Relaxed structures: MgCoZn12

Films of MgCoZn12 were cut with (100) or (110) faces. Each has the bulk's composition, and bare surfaces. Indices refer to the conventional cell of the ordered crystal (C2/m). The in-plane lattice was held at the bulk's, and all atoms relaxed.

MgCoZn12 (C2/m), relaxed in PBEsol:
{"group": "C2/m", "cell": {"a": 10.644, "b": 7.127, "c": 5.33, "beta": 103.18}, "sites": [["Co", "2c", 0, 0, 0.5], ["Mg", "2a", 0, 0, 0], ["Zn", "4i", 0.1154, 0.5, 0.9453], ["Zn", "4i", 0.2229, 0, 0.3836], ["Zn", "8j", 0.0758, 0.3057, 0.3329], ["Zn", "8j", 0.1806, 0.1838, 0.7907]]}

The (100) surface of MgCoZn12 (C2/m), 10.4 Å film, relaxed in r2SCAN:
28
Lattice="5.3536 0 0 0 7.1554 0 0 0 22.8018" pbc="T T F"
Zn 2.34 3.578 6.773
Zn 5.3 2.317 7.067
Zn 5.3 4.838 7.067
Zn 0.744 0 7.359
Zn 2.863 1.351 7.924
Zn 2.863 5.804 7.924
Co 3.88 3.578 8.776
Mg 1.236 3.578 9.13
Zn 4.978 1.356 9.487
Zn 4.978 5.799 9.487
Zn 1.784 0 9.958
Zn 2.866 2.195 10.726
Zn 2.866 4.961 10.726
Zn 4.958 3.578 11.228
Zn 4.053 0 11.574
Zn 0.791 1.383 12.076
Zn 0.791 5.772 12.076
Zn 1.872 3.578 12.844
Zn 4.032 2.221 13.315
Zn 4.032 4.934 13.315
Mg 2.421 0 13.672
Co 5.13 0 14.026
Zn 0.794 2.226 14.878
Zn 0.794 4.929 14.878
Zn 2.913 3.578 15.443
Zn 3.711 1.261 15.735
Zn 3.711 5.895 15.735
Zn 1.317 0 16.029

The (100) surface of MgCoZn12 (C2/m), 10.4 Å film, relaxed in PBEsol:
28
Lattice="5.33 0 0 0 7.1266 0 0 0 22.8018" pbc="T T F"
Zn 2.339 3.563 6.777
Zn 5.27 2.309 7.071
Zn 5.27 4.817 7.071
Zn 0.731 0 7.369
Zn 2.858 1.338 7.927
Zn 2.858 5.788 7.927
Co 3.865 3.563 8.789
Mg 1.232 3.563 9.129
Zn 4.953 1.345 9.49
Zn 4.953 5.782 9.49
Zn 1.784 0 9.962
Zn 2.852 2.191 10.734
Zn 2.852 4.936 10.734
Zn 4.944 3.563 11.227
Zn 4.027 0 11.575
Zn 0.789 1.373 12.068
Zn 0.789 5.754 12.068
Zn 1.856 3.563 12.84
Zn 4.017 2.219 13.311
Zn 4.017 4.908 13.311
Mg 2.409 0 13.672
Co 5.105 0 14.013
Zn 0.783 2.225 14.874
Zn 0.783 4.902 14.874
Zn 2.909 3.563 15.433
Zn 3.701 1.254 15.731
Zn 3.701 5.873 15.731
Zn 1.301 0 16.025

The (110) surface of MgCoZn12 (C2/m), 11.7 Å film, relaxed in r2SCAN:
28
Lattice="5.3536 -0.0063 0 -1.2263 6.316 0 0 0 23.3891" pbc="T T F"
Zn 0.64 0.881 6.404
Zn 4.009 4.791 6.65
Zn 1.332 3.324 6.682
Zn 3.928 2.231 7.303
Zn 1.544 5.949 7.274
Zn 4.942 0.104 8.715
Zn 1.666 1.702 8.727
Co 2.697 4.061 8.692
Mg 0.032 4.175 8.895
Zn 3.875 2.164 10.034
Zn 1.659 5.995 10.112
Zn 1.596 3.213 10.904
Zn 0.629 0.745 11.023
Zn 3.722 4.647 11.008
Zn 2.843 1.198 12.381
Zn 0.583 5.106 12.366
Zn -0.385 2.638 12.485
Zn 3.68 6.165 13.277
Zn 2.691 3.68 13.355
Mg 1.18 1.675 14.494
Co 3.868 1.783 14.697
Zn -0.454 4.149 14.662
Zn 1.624 5.74 14.674
Zn 2.637 3.614 16.086
Zn 3.796 6.211 16.115
Zn 2.557 1.053 16.739
Zn -0.12 2.527 16.707
Zn 0.572 4.969 16.985

The (110) surface of MgCoZn12 (C2/m), 11.7 Å film, relaxed in PBEsol:
28
Lattice="5.33 0 0 -1.2134 6.2891 0 0 0 23.3891" pbc="T T F"
Zn 0.638 0.882 6.427
Zn 1.324 3.327 6.691
Zn 4.006 4.762 6.664
Zn 3.896 2.216 7.314
Zn 1.545 5.928 7.29
Zn 4.924 0.106 8.724
Zn 1.655 1.697 8.738
Co 2.687 4.047 8.709
Mg 0.034 4.147 8.913
Zn 3.862 2.155 10.037
Zn 1.651 5.974 10.108
Zn 1.599 3.192 10.915
Zn 0.622 0.745 11.027
Zn 3.7 4.641 11.017
Zn 2.844 1.188 12.372
Zn 0.592 5.083 12.362
Zn -0.386 2.636 12.474
Zn 3.679 6.143 13.281
Zn 2.681 3.674 13.352
Mg 1.18 1.682 14.476
Co 3.857 1.782 14.68
Zn -0.442 4.131 14.651
Zn 1.619 5.722 14.665
Zn 2.647 3.613 16.075
Zn 3.785 6.19 16.099
Zn 2.538 1.066 16.725
Zn -0.111 2.502 16.698
Zn 0.575 4.946 16.962
